Relaxed structures from a DFT study of interstitial H in amorphous In-Ga-Zn oxide (In:Ga:Zn = 3:2:1)

They can include metastable forms and reference structures, such as a clean host or a free molecule. Learned potentials proposed many of the starting structures, and made any amorphous part.

A periodic cell (Ga24HIn36O102Zn12, charge +1), relaxed in r2SCAN:
175
Lattice="13.0751 0 0 0 13.0751 0 0 0 13.0751" pbc="T T T"
O 6.535 3.042 0.037
O 11.716 0.395 0.336
In 7.776 7.426 0.367
In 8.201 1.943 0.558
In 12.188 2.394 0.635
O 1.149 1.267 0.712
Zn 12.522 7.417 0.747
In 9.375 4.761 0.891
O 4.18 6.056 0.879
O 5.983 8.579 0.908
O 0.993 11.583 0.852
In 7.151 12.125 0.986
O 10.707 11.138 1.121
In 5.613 4.439 1.339
O 7.408 5.53 1.26
O 3.178 9.088 1.312
O 0.34 3.844 1.367
O 3.508 12.91 1.482
Ga 4.478 7.735 1.623
In 12.565 10.264 1.564
O 9.044 0.442 1.725
Ga 9.578 9.64 1.697
Zn 2.017 2.958 1.809
O 11.142 8.408 1.815
O 6.554 0.833 1.958
Ga 1.695 12.934 2.051
Zn 4.674 1.188 2.189
O 4.001 3.116 2.183
O 0.594 6.895 2.256
O 7.991 10.788 2.259
In 10.929 12.933 2.349
O 8.603 3.217 2.434
O 10.838 5.143 2.443
O 8.508 8.086 2.366
Ga 3.362 10.367 2.719
O 11.664 2.022 2.796
In 13.011 5.059 2.913
In 6.742 9.148 2.983
O 5.158 10.659 2.991
O 12.909 12.683 3.044
O 1.708 1.413 3.337
In 10.17 7.056 3.278
O 5.324 7.587 3.305
Zn 10.352 3.412 3.36
O 2.312 11.702 3.437
In 8.084 1.04 3.528
O 5.668 4.719 3.53
O 1.913 4.344 3.579
O 13.063 9.841 3.578
Zn 7.649 4.474 3.724
O 10.045 10.03 3.689
Ga 3.773 4.157 3.898
In 1.07 8.001 3.852
Ga 12.947 1.357 3.992
O 2.865 9.046 3.959
Zn 8.634 11.282 4.14
O 9.857 12.928 4.22
O 4.682 0.588 4.255
O 8.879 5.821 4.37
Ga 11.467 9.518 4.638
Ga 2.957 1.153 4.664
Ga 5.394 6.344 4.675
In 5.51 11.69 4.748
O 7.452 2.572 4.832
O 11.63 7.697 4.782
In 0.679 11.583 4.793
O 7.206 9.957 4.9
O 12.41 5.041 4.983
O 7.296 12.701 4.961
O 3.746 5.663 5.099
O 3.637 2.805 5.238
O 10.334 2.817 5.194
O 0.256 2.607 5.437
Zn 1.469 4.196 5.439
O 12.546 0.214 5.524
In 5.589 1.965 5.727
Ga 3.016 9.358 5.742
O 1.398 7.498 5.799
O 2.095 0.18 5.95
Ga 11.791 3.574 5.991
O 11.973 10.691 5.972
O 6.527 6.202 6.067
O 4.228 10.861 6.131
Ga 8.745 2.679 6.211
In 10.676 12.634 6.166
In 8.613 6.348 6.387
O 1.636 10.442 6.372
In 12.615 6.582 6.46
Ga 8.093 9.755 6.522
O 4.108 8.198 6.604
Zn 0.575 1.169 6.821
O 9.139 8.342 6.798
O 9.21 11.262 6.882
O 9.036 1.065 7.05
O 8.66 4.29 6.954
In 3.006 6.41 7.035
O 5.589 0.275 7.138
O 1.259 5.058 7.143
In 7.514 12.568 7.247
O 6.158 2.966 7.406
In 3.047 12.137 7.437
O 10.631 6.277 7.485
O 6.833 10.52 7.636
Zn 6.277 4.927 7.681
In 0.053 10.04 7.708
O 11.733 3.753 7.782
In 5.064 9.552 7.887
O 12.819 7.95 8.054
O 4.383 5.269 8.164
O 11.114 12.921 8.262
In 10.569 8.082 8.55
O 3.357 0.787 8.632
O 0.549 1.698 8.584
In 9.819 4.585 8.66
O 7.771 5.953 8.694
H 2.565 1.328 8.811
In 5.318 1.613 8.827
In 0.565 3.816 8.782
O 1.031 11.721 8.753
O 11.403 10.023 8.892
O 3.63 10.722 8.883
Zn 9.954 11.3 8.915
Ga 9.762 1.036 8.997
O 2.635 7.374 8.961
O 5.617 8.008 9.179
O 8.44 12.703 9.277
O 9.356 2.712 9.493
In 12.744 0.153 9.722
Ga 3.942 4.39 9.698
Ga 7.311 7.384 9.713
O 8.847 8.477 9.708
O 2.405 3.377 9.787
In 0.781 7.318 9.922
Ga 2.158 10.839 9.991
O 5.29 3.244 10.102
Ga 4.099 7.415 10.067
O 0.331 5.335 10.203
O 1.003 9.404 10.376
O 5.93 0.548 10.567
O 10.52 4.862 10.561
O 11.571 7.747 10.59
O 10.85 0.892 10.659
Ga 7.297 12.459 10.771
O 7.101 10.623 10.851
O 4.155 5.777 10.965
O 9.984 10.769 10.962
Zn 10.645 2.925 11.066
In 12.014 9.783 11.06
O 1.197 0.468 11.172
Ga 8.592 9.541 11.227
O 12.396 11.782 11.434
Ga 10.874 6.316 11.549
O 7.025 7.892 11.498
O 3.963 8.632 11.472
In 1.977 2.33 11.613
Zn 5.531 2.238 11.705
O 12.783 3.037 11.726
O 2.697 11.117 11.715
Ga 0.356 4.785 12.007
O 1.726 7.084 12.071
In 5.687 9.566 12.062
In 10.371 12.472 12.144
O 3.805 1.581 12.245
O 8.232 13.026 12.341
O 2.108 4.299 12.537
Ga 3.056 5.878 12.457
In 2.107 9.155 12.483
In 3.836 12.64 12.523
Ga 0.367 12.821 12.676
O 12.178 5.852 12.793
O 9.51 6.431 12.767
O 13.056 9.132 12.948
O 5.557 11.512 12.897
O 10.033 2.967 13.036
O 8.759 9.321 13.047

A periodic cell (Ga24HIn36O102Zn12, charge +1), relaxed in HSE06:
175
Lattice="13.0751 0 0 0 13.0751 0 0 0 13.0751" pbc="T T T"
O 6.508 3 0.073
O 11.7 0.4 0.331
In 7.783 7.425 0.352
In 8.204 1.966 0.597
In 12.198 2.39 0.637
O 1.137 1.264 0.721
Zn 12.524 7.418 0.759
In 9.377 4.775 0.899
O 4.184 6.046 0.867
O 5.985 8.573 0.896
O 0.972 11.596 0.857
In 7.154 12.128 0.973
O 7.398 5.527 1.2
O 10.713 11.137 1.153
In 5.618 4.44 1.339
O 3.18 9.073 1.32
O 0.329 3.829 1.4
O 3.497 12.934 1.494
Ga 4.487 7.725 1.608
In 12.563 10.264 1.559
Ga 9.579 9.63 1.696
O 9.05 0.477 1.751
O 11.136 8.404 1.821
Zn 2.009 2.951 1.853
O 6.561 0.8 1.982
Ga 1.686 12.93 2.057
Zn 4.686 1.188 2.213
O 4.011 3.12 2.194
O 7.981 10.786 2.239
O 0.585 6.901 2.284
In 10.927 12.939 2.347
O 8.601 3.254 2.43
O 8.498 8.079 2.353
O 10.834 5.158 2.451
Ga 3.355 10.339 2.733
O 11.665 2.007 2.794
In 13.009 5.069 2.914
In 6.742 9.144 2.971
O 5.142 10.636 3.019
O 12.901 12.683 3.049
Zn 10.355 3.4 3.341
In 10.156 7.065 3.286
O 5.324 7.587 3.292
O 1.711 1.396 3.355
O 2.293 11.675 3.423
In 8.075 0.999 3.548
O 5.677 4.725 3.519
O 1.921 4.343 3.581
O 13.053 9.836 3.569
Zn 7.658 4.483 3.738
O 10.022 9.985 3.695
Ga 3.778 4.156 3.904
In 1.06 8.006 3.871
Ga 12.945 1.349 3.995
O 2.849 9.039 3.982
Zn 8.632 11.255 4.13
O 9.86 12.901 4.22
O 4.686 0.577 4.281
O 8.871 5.846 4.386
Ga 11.462 9.511 4.626
Ga 2.966 1.151 4.679
Ga 5.395 6.34 4.655
O 7.468 2.539 4.836
O 11.616 7.695 4.783
In 0.668 11.579 4.779
In 5.508 11.682 4.751
O 7.201 9.933 4.889
O 12.429 5.043 4.982
O 7.299 12.663 4.956
O 3.754 5.664 5.099
O 3.668 2.796 5.227
O 10.34 2.827 5.185
O 0.249 2.603 5.429
Zn 1.448 4.214 5.431
O 12.544 0.202 5.521
In 5.602 1.97 5.737
Ga 3.027 9.401 5.748
O 1.369 7.457 5.793
O 2.094 0.179 5.954
Ga 11.795 3.579 5.977
O 6.523 6.205 6.048
O 11.972 10.681 5.959
O 4.217 10.896 6.143
Ga 8.763 2.679 6.209
In 10.68 12.618 6.159
In 8.596 6.346 6.406
O 1.616 10.446 6.363
In 12.596 6.586 6.461
Ga 8.082 9.746 6.512
O 4.074 8.233 6.637
Zn 0.572 1.171 6.813
O 9.11 8.331 6.824
O 9.208 11.252 6.868
O 9.051 1.062 7.044
O 8.699 4.289 6.953
In 2.996 6.425 7.032
O 5.661 0.316 7.144
O 1.272 5.056 7.146
In 7.538 12.56 7.243
O 6.143 2.999 7.397
O 10.636 6.294 7.496
In 3.006 12.139 7.452
O 6.819 10.52 7.61
Zn 6.245 4.957 7.675
In 0.039 10.038 7.696
O 11.759 3.783 7.762
In 5.057 9.568 7.907
O 12.819 7.959 8.049
O 4.356 5.285 8.168
O 11.125 12.915 8.249
O 3.395 0.81 8.581
O 0.527 1.704 8.577
In 9.861 4.579 8.645
In 10.562 8.085 8.559
O 7.753 5.979 8.671
H 2.621 1.35 8.805
In 5.356 1.632 8.82
In 0.582 3.818 8.763
O 1.028 11.708 8.758
O 11.407 10.014 8.89
O 3.615 10.732 8.881
Zn 9.97 11.3 8.916
Ga 9.779 1.028 8.986
O 2.628 7.372 8.97
O 5.606 8.027 9.191
O 8.466 12.693 9.272
O 9.405 2.711 9.471
In 12.746 0.161 9.72
Ga 3.931 4.393 9.695
Ga 7.308 7.401 9.703
O 8.849 8.483 9.715
O 2.396 3.376 9.793
In 0.777 7.317 9.91
Ga 2.152 10.823 9.999
O 5.268 3.243 10.104
Ga 4.088 7.422 10.075
O 0.331 5.336 10.182
O 1.002 9.393 10.384
O 6.004 0.585 10.536
O 10.854 0.877 10.647
O 10.505 4.879 10.552
O 11.568 7.757 10.591
Ga 7.329 12.468 10.771
O 7.115 10.636 10.874
O 4.142 5.78 10.961
O 10.002 10.761 10.975
Zn 10.636 2.933 11.075
In 12.027 9.782 11.059
O 1.161 0.493 11.181
Ga 8.602 9.545 11.232
O 12.397 11.778 11.433
Ga 10.875 6.322 11.547
O 7.031 7.902 11.492
O 3.972 8.657 11.467
In 1.985 2.327 11.611
Zn 5.529 2.223 11.699
O 12.757 3.044 11.742
O 2.676 11.114 11.724
Ga 0.344 4.782 11.978
O 1.747 7.09 12.062
In 5.7 9.566 12.063
In 10.381 12.476 12.126
O 3.797 1.526 12.189
O 8.251 13.012 12.358
O 2.086 4.295 12.522
Ga 3.05 5.864 12.455
In 2.114 9.143 12.485
In 3.817 12.611 12.561
Ga 0.351 12.828 12.68
O 12.195 5.869 12.773
O 9.522 6.43 12.774
O 5.553 11.51 12.899
O 10.015 2.98 13.047
O 13.069 9.136 12.958
O 8.773 9.307 13.045

A periodic cell (Ga24HIn36O102Zn12, charge +1), relaxed in r2SCAN:
175
Lattice="13.0751 0 0 0 13.0751 0 0 0 13.0751" pbc="T T T"
O 6.466 3.012 0.096
O 11.685 0.392 0.408
In 7.763 7.412 0.389
In 8.127 1.861 0.588
In 12.218 2.358 0.722
Zn 2.316 2.815 0.724
O 1.102 1.208 0.821
O 4.16 6.084 0.834
Zn 12.646 7.436 0.757
In 9.304 4.673 0.908
O 5.99 8.607 0.91
O 1.032 11.604 0.901
O 0.436 3.907 1.095
O 10.718 11.12 1.105
In 7.021 12.078 1.066
In 5.564 4.466 1.322
O 7.381 5.524 1.307
O 3.171 9.089 1.305
O 3.51 13.008 1.525
Ga 4.483 7.744 1.598
In 12.597 10.283 1.581
Ga 9.609 9.621 1.693
O 9.047 0.427 1.815
O 11.165 8.373 1.788
O 6.54 0.821 2.01
O 3.927 3.153 2.038
Ga 1.697 12.964 2.141
Zn 4.673 1.273 2.264
O 0.613 6.831 2.274
O 7.995 10.76 2.253
O 10.883 5.063 2.353
O 8.537 8.071 2.377
In 10.918 12.898 2.406
O 8.595 3.175 2.475
Ga 3.38 10.356 2.711
In 13.07 4.923 2.809
O 11.753 2.093 2.892
O 5.188 10.688 2.934
In 6.764 9.125 2.997
O 12.851 12.61 3.119
In 10.231 6.973 3.176
O 5.348 7.567 3.269
Zn 10.349 3.445 3.424
O 1.668 1.297 3.5
O 5.605 4.682 3.505
O 2.33 11.668 3.463
In 8.112 1.07 3.579
O 0.024 9.729 3.572
O 10.121 10.121 3.617
O 1.816 4.375 3.671
Zn 7.588 4.454 3.671
Ga 3.648 4.16 3.806
In 1.223 7.932 3.819
O 2.963 9.041 3.983
Ga 12.967 1.325 4.117
Zn 8.661 11.288 4.136
O 4.687 0.625 4.283
O 8.936 5.716 4.259
O 9.887 12.945 4.309
Ga 5.382 6.309 4.637
Ga 11.47 9.455 4.592
In 5.522 11.727 4.686
Ga 2.958 1.169 4.752
O 7.398 2.592 4.844
O 11.441 7.65 4.822
In 0.677 11.495 4.795
O 12.325 4.973 4.945
O 7.233 9.971 4.89
O 3.713 5.702 5.036
O 7.312 12.706 4.978
O 10.258 2.793 5.242
O 3.651 2.859 5.196
Zn 1.347 4.209 5.475
O 12.69 0.131 5.647
O 0.22 2.561 5.611
In 5.547 2.052 5.746
O 1.327 7.433 5.77
Ga 3.062 9.478 5.755
Ga 11.731 3.542 6.026
O 6.592 6.237 5.98
O 11.938 10.617 5.956
O 4.283 10.921 6.122
O 2.297 0.278 6.194
Ga 8.658 2.719 6.243
In 8.703 6.383 6.21
In 10.771 12.53 6.184
O 1.58 10.374 6.332
In 12.55 6.569 6.412
Ga 8.07 9.778 6.538
O 4.06 8.245 6.629
O 9.064 8.339 6.846
O 8.559 4.367 6.922
O 9.197 11.275 6.903
Zn 0.707 1.11 6.991
In 2.967 6.431 6.982
O 1.168 5.12 7.142
O 5.546 0.307 7.154
O 8.896 1.162 7.173
In 7.507 12.588 7.238
O 6.218 2.98 7.439
O 10.565 6.277 7.47
Zn 6.362 4.987 7.622
O 6.808 10.559 7.641
In 3.53 12.401 7.553
In 0.054 10.006 7.716
O 11.625 3.762 7.819
In 5.066 9.546 7.902
O 4.474 5.364 8.058
O 12.769 7.908 8.068
O 11.042 12.978 8.252
In 10.543 8.091 8.55
In 0.481 3.872 8.727
In 9.666 4.631 8.663
O 0.546 1.73 8.765
O 3.609 10.744 8.846
O 0.873 11.719 8.798
In 5.47 1.67 8.909
O 7.75 5.85 8.879
O 11.369 10.037 8.876
O 3.56 0.784 9.018
Ga 9.67 1.074 9.023
O 2.598 7.301 8.965
Zn 9.921 11.329 8.95
O 5.629 8.015 9.187
O 8.376 12.715 9.302
O 2.422 3.649 9.497
O 9.387 2.786 9.607
Ga 4.019 4.535 9.609
O 8.834 8.431 9.747
In 12.613 0.102 9.774
Ga 7.291 7.348 9.779
Ga 2.109 10.893 9.929
In 0.755 7.271 9.961
Ga 4.071 7.477 10.047
O 5.185 3.273 10.18
H 11.734 5.097 10.212
O 0.163 5.273 10.266
O 1.004 9.399 10.338
In 2.378 1.806 10.375
O 10.731 5.083 10.43
O 11.558 7.805 10.627
O 6.033 0.664 10.685
O 10.715 0.782 10.68
Ga 7.307 12.471 10.847
O 4.208 5.853 10.937
O 7.104 10.633 10.9
In 12.034 9.816 11.044
O 9.965 10.771 10.957
Zn 10.622 2.808 11.149
O 1.08 0.464 11.178
Ga 8.596 9.531 11.239
O 3.946 8.716 11.422
O 6.99 7.897 11.538
O 12.357 11.777 11.545
Ga 10.866 6.465 11.684
O 2.645 11.173 11.669
Zn 5.397 2.268 11.798
O 12.459 3.043 11.784
O 1.749 7.121 12.021
In 5.674 9.583 12.066
O 3.58 1.616 12.161
Ga 0.337 4.597 12.176
In 10.34 12.408 12.249
O 2.197 4.253 12.37
Ga 3.045 5.874 12.393
In 2.108 9.202 12.442
O 8.204 12.957 12.456
In 3.742 12.665 12.582
O 9.393 6.295 12.697
Ga 0.366 12.857 12.739
O 12.219 5.912 12.783
O 5.475 11.531 12.892
O 9.876 2.908 13.026
O 0.018 9.159 12.96
O 8.836 9.237 13.038

A periodic cell (Ga24HIn36O102Zn12, charge +1), relaxed in HSE06:
175
Lattice="13.0751 0 0 0 13.0751 0 0 0 13.0751" pbc="T T T"
O 6.43 2.983 0.13
O 11.677 0.402 0.396
In 7.772 7.408 0.379
In 8.114 1.878 0.616
In 12.218 2.355 0.741
O 1.097 1.237 0.831
O 4.169 6.083 0.833
Zn 12.646 7.45 0.786
Zn 2.215 2.931 0.902
In 9.305 4.683 0.915
O 5.997 8.596 0.903
O 1.023 11.638 0.884
In 7.046 12.083 1.038
O 10.723 11.126 1.116
O 0.387 3.914 1.17
In 5.563 4.471 1.323
O 7.377 5.518 1.268
O 3.177 9.078 1.306
O 3.503 13.02 1.521
Ga 4.494 7.741 1.593
In 12.604 10.314 1.564
Ga 9.612 9.614 1.69
O 9.049 0.454 1.83
O 11.151 8.367 1.795
O 6.546 0.798 2.01
O 3.918 3.172 2.067
Ga 1.699 12.969 2.128
Zn 4.678 1.277 2.25
O 7.985 10.763 2.235
O 0.605 6.841 2.312
O 10.864 5.071 2.377
O 8.524 8.069 2.363
In 10.911 12.906 2.4
O 8.591 3.192 2.477
Ga 3.373 10.326 2.721
O 11.736 2.055 2.894
In 13.055 4.957 2.858
In 6.767 9.126 2.982
O 5.172 10.661 2.951
O 12.835 12.597 3.108
In 10.209 6.982 3.181
O 5.348 7.575 3.267
Zn 10.347 3.419 3.417
O 2.309 11.643 3.434
O 1.665 1.273 3.511
O 5.613 4.696 3.497
O 0.009 9.729 3.547
In 8.103 1.045 3.587
O 10.1 10.092 3.613
O 1.816 4.371 3.681
Zn 7.596 4.464 3.672
Ga 3.65 4.171 3.829
In 1.202 7.948 3.849
O 2.944 9.034 4.004
Ga 12.963 1.303 4.115
Zn 8.657 11.273 4.127
O 4.692 0.62 4.282
O 8.906 5.761 4.272
O 9.891 12.927 4.309
Ga 5.386 6.313 4.63
Ga 11.462 9.442 4.567
In 5.524 11.724 4.666
Ga 2.968 1.166 4.75
O 7.405 2.567 4.841
O 11.441 7.643 4.813
In 0.667 11.476 4.764
O 7.234 9.954 4.874
O 12.331 4.965 4.97
O 3.725 5.706 5.047
O 7.308 12.686 4.965
O 3.673 2.847 5.186
O 10.256 2.798 5.25
Zn 1.329 4.203 5.483
O 12.706 0.1 5.632
O 0.203 2.543 5.601
In 5.557 2.047 5.737
O 1.301 7.379 5.767
Ga 3.071 9.512 5.762
O 11.928 10.596 5.936
Ga 11.729 3.53 6.038
O 6.58 6.242 5.985
O 4.286 10.945 6.109
O 2.335 0.288 6.206
Ga 8.654 2.725 6.242
In 8.683 6.385 6.228
In 10.79 12.489 6.163
O 1.545 10.349 6.298
In 12.532 6.562 6.427
Ga 8.058 9.771 6.524
O 4.027 8.272 6.663
O 8.587 4.372 6.92
O 9.033 8.331 6.869
O 9.189 11.268 6.868
Zn 0.723 1.095 6.973
In 2.956 6.439 6.989
O 5.588 0.325 7.146
O 8.857 1.179 7.189
O 1.184 5.1 7.16
In 7.524 12.578 7.226
O 6.209 3.005 7.408
O 10.559 6.293 7.478
In 3.597 12.431 7.542
Zn 6.329 5.01 7.628
O 6.792 10.555 7.616
In 0.038 9.999 7.697
O 11.649 3.788 7.822
In 5.063 9.545 7.924
O 4.437 5.363 8.074
O 12.768 7.91 8.068
O 11.047 12.984 8.217
In 10.537 8.09 8.56
O 0.548 1.724 8.743
In 0.5 3.862 8.737
In 9.672 4.634 8.66
O 3.604 10.768 8.823
O 0.842 11.686 8.808
In 5.51 1.708 8.89
O 7.747 5.855 8.873
O 11.364 10.025 8.863
Zn 9.94 11.332 8.941
O 3.606 0.821 8.973
Ga 9.678 1.072 9.001
O 2.594 7.301 8.976
O 5.624 8.014 9.196
O 8.418 12.683 9.283
O 9.421 2.787 9.588
O 2.408 3.63 9.569
Ga 4.001 4.526 9.623
In 12.616 0.105 9.755
Ga 7.293 7.349 9.781
O 8.84 8.422 9.764
Ga 2.106 10.876 9.914
In 0.757 7.269 9.959
Ga 4.065 7.472 10.061
O 5.206 3.293 10.167
H 11.718 5.111 10.198
O 0.169 5.274 10.264
O 1.009 9.386 10.345
In 2.417 1.758 10.366
O 10.728 5.118 10.416
O 6.15 0.709 10.616
O 11.562 7.823 10.637
O 10.724 0.771 10.656
Ga 7.353 12.469 10.83
O 4.184 5.847 10.946
O 7.125 10.635 10.914
In 12.056 9.823 11.036
O 9.99 10.763 10.967
O 1.046 0.501 11.168
Zn 10.601 2.791 11.165
Ga 8.618 9.536 11.242
O 3.964 8.735 11.416
O 6.99 7.886 11.54
O 12.362 11.781 11.54
Ga 10.877 6.477 11.688
O 2.631 11.166 11.657
Zn 5.43 2.247 11.765
O 12.418 3.072 11.835
O 1.77 7.136 12.008
O 3.654 1.506 12.064
In 5.698 9.572 12.067
Ga 0.32 4.612 12.165
In 10.358 12.41 12.231
Ga 3.035 5.875 12.407
In 2.119 9.197 12.432
O 2.157 4.278 12.452
O 8.227 12.95 12.457
In 3.744 12.616 12.603
O 9.415 6.299 12.713
Ga 0.36 12.887 12.728
O 12.237 5.94 12.778
O 5.489 11.515 12.896
O 9.828 2.92 13.026
O 0.039 9.17 12.977
O 8.839 9.229 13.036

A periodic cell (Ga24HIn36O102Zn12, charge +1), relaxed in r2SCAN:
175
Lattice="13.0751 0 0 0 13.0751 0 0 0 13.0751" pbc="T T T"
O 6.498 3.038 0.057
O 11.698 0.411 0.425
In 7.801 7.409 0.414
In 8.134 1.868 0.614
Zn 12.618 7.401 0.644
O 1.125 1.221 0.822
In 12.235 2.368 0.768
Zn 2.296 2.867 0.766
O 4.177 6.094 0.831
In 9.36 4.676 0.88
O 1.04 11.618 0.912
O 6.02 8.624 0.961
O 0.462 3.908 1.095
O 10.738 11.129 1.079
In 7.057 12.101 1.094
In 5.572 4.471 1.283
O 7.418 5.507 1.34
O 3.196 9.101 1.325
O 3.526 13.007 1.525
Ga 4.507 7.752 1.606
In 12.614 10.27 1.575
O 11.184 8.399 1.746
Ga 9.623 9.644 1.688
O 9.054 0.408 1.835
O 6.566 0.859 2.02
O 3.944 3.152 2.015
Ga 1.717 12.966 2.14
Zn 4.691 1.277 2.246
O 0.584 6.851 2.218
O 10.923 5.052 2.329
O 8.015 10.77 2.278
O 8.572 8.087 2.395
In 10.925 12.873 2.423
O 8.624 3.16 2.461
Ga 3.412 10.374 2.726
In 0.028 4.936 2.793
O 11.742 2.11 2.932
In 6.79 9.134 3.019
O 5.219 10.699 2.961
In 10.282 6.97 3.107
O 12.861 12.615 3.136
O 5.365 7.577 3.284
O 1.685 1.306 3.483
Zn 10.338 3.496 3.465
O 5.604 4.694 3.47
O 2.352 11.682 3.476
In 8.167 1.106 3.611
O 1.863 4.405 3.643
Zn 7.585 4.486 3.563
O 0.066 9.735 3.563
O 10.192 10.206 3.58
In 1.268 7.936 3.745
Ga 3.684 4.165 3.788
O 2.987 9.054 3.988
Ga 12.983 1.31 4.108
O 8.988 5.67 4.181
Zn 8.685 11.292 4.167
O 4.693 0.608 4.267
O 9.912 12.975 4.342
Ga 5.396 6.31 4.627
Ga 11.505 9.465 4.554
Ga 2.968 1.165 4.737
In 5.548 11.725 4.715
O 7.414 2.637 4.846
O 11.424 7.666 4.773
In 0.709 11.492 4.817
O 12.384 4.979 4.89
O 7.302 9.949 4.918
O 3.74 5.698 5.045
O 7.332 12.721 4.981
O 3.674 2.853 5.171
O 10.188 2.929 5.316
Zn 1.405 4.203 5.45
O 0.261 2.558 5.573
O 12.72 0.132 5.661
In 5.567 2.018 5.694
O 1.354 7.465 5.716
Ga 3.044 9.463 5.768
O 6.653 6.197 5.929
O 11.961 10.599 5.947
Ga 11.783 3.55 5.952
In 8.801 6.354 6.106
O 4.278 10.921 6.125
O 2.311 0.289 6.191
In 10.818 12.485 6.182
Ga 8.557 2.821 6.34
In 12.596 6.6 6.35
O 1.576 10.362 6.369
O 4.07 8.251 6.641
Ga 8.094 9.724 6.595
O 9.219 11.246 6.889
Zn 0.722 1.136 6.996
In 2.965 6.447 6.983
O 8.95 8.217 7.009
O 5.574 0.309 7.135
O 8.526 4.465 7.119
O 1.209 5.122 7.109
O 8.857 1.234 7.229
O 10.669 6.222 7.232
In 7.546 12.587 7.236
O 6.295 2.967 7.362
Zn 6.289 4.972 7.48
In 3.559 12.431 7.547
O 6.818 10.577 7.633
In 0.021 9.949 7.736
O 11.786 3.67 7.762
In 5.06 9.59 7.896
O 4.442 5.326 8.003
O 12.785 7.845 8.086
O 11.058 12.961 8.24
In 10.05 4.541 8.562
In 0.573 3.914 8.749
In 10.553 7.845 8.719
O 0.599 1.74 8.781
O 0.842 11.695 8.806
In 5.516 1.705 8.872
O 11.328 9.92 8.877
O 3.623 10.795 8.856
Zn 9.948 11.272 8.934
O 3.607 0.841 8.985
Ga 9.699 1.057 9.012
O 2.6 7.302 8.982
O 7.213 5.722 9.217
O 5.596 8.094 9.214
O 8.419 12.69 9.298
O 2.5 3.645 9.521
O 9.568 2.811 9.615
Ga 4.075 4.559 9.607
In 12.64 0.098 9.768
O 8.749 8.481 9.764
H 7.06 5.05 9.898
O 10.108 5.993 9.942
Ga 7.215 7.445 9.881
Ga 2.116 10.906 9.93
In 0.75 7.266 9.995
O 5.352 3.36 10.131
Ga 4.052 7.518 10.077
O 0.172 5.267 10.272
O 1.052 9.408 10.344
In 2.398 1.792 10.368
O 6.109 0.707 10.633
O 10.726 0.726 10.675
O 11.719 7.857 10.746
Ga 7.341 12.481 10.844
O 4.223 5.873 10.938
O 7.107 10.649 10.927
In 12.082 9.849 11.04
O 9.998 10.788 10.963
O 1.103 0.462 11.181
Zn 10.679 2.659 11.201
Ga 8.624 9.587 11.256
Ga 10.86 6.399 11.535
O 3.96 8.729 11.473
O 6.901 7.865 11.633
O 12.38 11.796 11.562
Zn 5.444 2.284 11.746
O 2.666 11.189 11.671
O 12.464 3.014 11.798
O 3.648 1.612 12.109
Ga 0.336 4.591 12.099
O 1.752 7.121 12.051
In 5.687 9.606 12.126
In 10.359 12.397 12.279
O 2.202 4.25 12.363
Ga 3.047 5.873 12.395
In 2.125 9.215 12.456
O 8.224 12.97 12.462
In 3.761 12.675 12.583
O 12.149 5.829 12.72
O 9.466 6.329 12.741
Ga 0.382 12.876 12.75
O 5.502 11.561 12.923
O 9.888 2.888 13.023
O 0.063 9.162 12.977
O 8.806 9.271 13.05
